Relaxed structures: P63/mmc Zn(0001) on Fm-3m Na2S(111)

13 cells of Zn(0001) on 4 of Na2S(111), with [2-750] along [10-1]; the film is strained by −3.3% and −3.3% in the plane and +7.2% along its normal. The learned potential PET-MAD placed the film on the substrate, for up to three pairs of terminations. DFT then relaxed up to 6 Å on each side of the interface, with the rest of the substrate held and the rest of the film rigid, and the same atoms of each slab alone.

The interface (Na40S20Zn65), relaxed in r2SCAN+rVV10:
125
Lattice="9.1583 0 0 -4.5791 7.9313 0 0 0 43.2" pbc="T T F"
Na 2.295 1.322 6.981
Na 6.874 1.322 6.981
Na 0.005 5.288 6.981
Na 4.584 5.288 6.981
S 0.008 2.645 7.834
S 4.587 2.645 7.834
S -2.282 6.611 7.834
S 2.297 6.611 7.834
Na 0.011 0.006 8.811
Na 4.59 0.006 8.811
Na -2.278 3.972 8.811
Na 2.301 3.972 8.811
Na -0.006 2.64 10.663
Na 4.573 2.64 10.663
Na -2.296 6.606 10.663
Na 2.284 6.606 10.663
S 0 0 11.595
S 4.579 0 11.595
S -2.29 3.966 11.595
S 2.29 3.966 11.595
Na 2.29 1.322 12.529
Na 6.869 1.322 12.529
Na 0 5.287 12.529
Na 4.579 5.287 12.529
Na 0 0 14.399
Na 4.579 0 14.399
Na -2.29 3.966 14.399
Na 2.29 3.966 14.399
S 2.29 1.322 15.333
S 6.869 1.322 15.333
S 0 5.287 15.333
S 4.579 5.287 15.333
Na 0 2.644 16.268
Na 4.579 2.644 16.268
Na -2.29 6.609 16.268
Na 2.29 6.609 16.268
Na 2.29 1.322 18.138
Na 6.869 1.322 18.138
Na 0 5.287 18.138
Na 4.579 5.287 18.138
S -0.026 2.646 19.049
S 4.589 2.624 19.052
S -2.292 6.614 19.103
S 2.298 6.635 19.054
Na 2.286 3.97 19.887
Na 0.016 0.016 20.002
Na 6.846 3.983 20.003
Na -0.005 7.913 20.003
Na -0.016 2.657 21.821
Na 4.573 2.654 21.826
Na 2.284 6.629 21.832
Na -2.302 6.621 21.961
S 2.278 3.979 22.564
S 0.047 0.104 22.865
S 6.75 3.992 22.859
S 0.032 7.85 22.877
Na 2.426 1.477 23.609
Na 0.026 5.09 23.606
Na 4.373 5.365 23.599
Na 6.861 1.352 23.71
Zn 0.377 0.487 25.523
Zn 0.129 7.407 25.49
Zn 6.241 4.173 25.569
Zn 1.184 2.98 26.186
Zn 3.678 3.613 26.214
Zn 1.881 5.467 26.194
Zn -2.326 6.665 26.165
Zn 2.904 1.136 26.437
Zn 5.414 1.815 26.372
Zn -1.24 2.373 26.381
Zn -0.574 4.892 26.425
Zn 4.406 6.033 26.418
Zn 2.568 7.865 26.375
Zn 4.037 2.186 28.711
Zn -0.187 3.395 28.7
Zn 2.274 4.009 28.739
Zn -1.963 5.233 28.719
Zn 2.97 6.451 28.694
Zn -3.71 7.064 28.707
Zn -1.244 7.658 28.708
Zn 5.786 0.342 28.773
Zn 8.273 0.951 28.764
Zn 1.564 1.566 28.78
Zn 6.502 2.8 28.784
Zn 4.746 4.616 28.786
Zn 0.515 5.846 28.773
Zn 0.533 0.557 31.193
Zn 2.999 1.167 31.193
Zn 5.465 1.777 31.193
Zn -1.228 2.388 31.193
Zn 1.238 2.998 31.193
Zn 3.704 3.608 31.193
Zn 6.169 4.218 31.193
Zn -0.523 4.828 31.193
Zn 1.942 5.438 31.193
Zn 4.408 6.048 31.193
Zn -2.285 6.658 31.193
Zn 0.181 7.268 31.193
Zn 2.647 7.878 31.193
Zn 5.818 0.349 33.722
Zn 8.284 0.959 33.722
Zn 1.591 1.569 33.722
Zn 4.057 2.179 33.722
Zn 6.522 2.789 33.722
Zn -0.17 3.399 33.722
Zn 2.296 4.009 33.722
Zn 4.761 4.619 33.722
Zn -1.931 5.229 33.722
Zn 0.534 5.839 33.722
Zn 3 6.45 33.722
Zn -3.692 7.06 33.722
Zn -1.227 7.67 33.722
Zn 0.535 0.556 36.253
Zn 3 1.166 36.253
Zn 5.466 1.776 36.253
Zn -1.227 2.386 36.253
Zn 1.239 2.996 36.253
Zn 3.705 3.606 36.253
Zn 6.17 4.217 36.253
Zn -0.522 4.827 36.253
Zn 1.944 5.437 36.253
Zn 4.409 6.047 36.253
Zn -2.283 6.657 36.253
Zn 0.182 7.267 36.253
Zn 2.648 7.877 36.253

The strained slab of P63/mmc Zn(0001) alone (Zn65), relaxed in r2SCAN+rVV10:
65
Lattice="9.1583 0 0 -4.5791 7.9313 0 0 0 24" pbc="T T F"
Zn 0.489 0.592 6.996
Zn 2.954 1.202 7
Zn 5.42 1.812 7.003
Zn -1.272 2.422 7
Zn 1.194 3.032 7
Zn 3.659 3.642 6.998
Zn 6.125 4.253 6.997
Zn -0.568 4.863 6.998
Zn 1.897 5.472 7.003
Zn 4.364 6.082 6.999
Zn -2.329 6.693 7.007
Zn 0.137 7.303 6.998
Zn 2.603 7.913 7.001
Zn 5.802 0.414 9.531
Zn 8.268 1.024 9.531
Zn 1.575 1.634 9.531
Zn 4.04 2.244 9.517
Zn 6.506 2.854 9.525
Zn -0.187 3.464 9.516
Zn 2.279 4.074 9.526
Zn 4.745 4.684 9.535
Zn -1.948 5.294 9.524
Zn 0.518 5.905 9.537
Zn 2.984 6.514 9.512
Zn -3.709 7.125 9.526
Zn -1.243 7.735 9.523
Zn 0.504 0.589 11.998
Zn 2.97 1.199 11.998
Zn 5.435 1.809 11.998
Zn -1.257 2.419 11.998
Zn 1.208 3.029 11.998
Zn 3.674 3.639 11.998
Zn 6.14 4.249 11.998
Zn -0.553 4.859 11.998
Zn 1.913 5.469 11.998
Zn 4.379 6.079 11.998
Zn -2.314 6.689 11.998
Zn 0.152 7.3 11.998
Zn 2.617 7.91 11.998
Zn 5.789 0.38 14.527
Zn 8.254 0.99 14.527
Zn 1.562 1.6 14.527
Zn 4.027 2.21 14.527
Zn 6.493 2.82 14.527
Zn -0.199 3.43 14.527
Zn 2.266 4.04 14.527
Zn 4.732 4.651 14.527
Zn -1.961 5.261 14.527
Zn 0.505 5.871 14.527
Zn 2.971 6.481 14.527
Zn -3.722 7.091 14.527
Zn -1.256 7.701 14.527
Zn 0.505 0.587 17.058
Zn 2.971 1.197 17.058
Zn 5.437 1.807 17.058
Zn -1.256 2.417 17.058
Zn 1.21 3.028 17.058
Zn 3.675 3.638 17.058
Zn 6.141 4.248 17.058
Zn -0.552 4.858 17.058
Zn 1.914 5.468 17.058
Zn 4.38 6.078 17.058
Zn -2.313 6.688 17.058
Zn 0.153 7.298 17.058
Zn 2.619 7.908 17.058
